Relaxed surfaces of Sb3Te2 (P-3m1)

Miller indices refer to the conventional cell with roughly a = 4.3 Å, c = 58.8 Å. A slab's termination, or an adsorbate's site, needn't be the most stable one. Unless it was free, the lattice is the bulk crystal's, which may come from another functional.

A (0001) slab (18 Sb and 12 Te atoms), relaxed in r2SCAN+rVV10 with the first 24 atoms held:
30
Lattice="4.3081 0 0 -2.154 3.7309 0 0 0 71.4932" pbc="T T F"
Sb 0 0 12.52
Te 2.154 1.244 15.083
Sb 0 2.487 16.776
Te 0 0 18.733
Sb 2.154 1.244 20.694
Te 0 2.487 22.384
Sb 0 0 24.965
Sb 2.154 1.244 26.49
Te 0 2.487 29.071
Sb 0 0 30.763
Te 2.154 1.244 32.722
Sb 0 2.487 34.682
Te 0 0 36.373
Sb 2.154 1.244 38.955
Sb 0 2.487 40.481
Te 0 0 43.063
Sb 2.154 1.244 44.754
Te 0 2.487 46.714
Sb 0 0 48.673
Te 2.154 1.244 50.364
Sb 0 2.487 52.945
Sb 0 0 54.471
Te 2.154 1.244 57.051
Sb 0 2.487 58.741
Sb 0 0 7.128
Sb 2.154 1.244 8.647
Sb 0 2.487 11.003
Te 0 0 60.698
Sb 2.154 1.244 62.674
Te 0 2.487 64.34
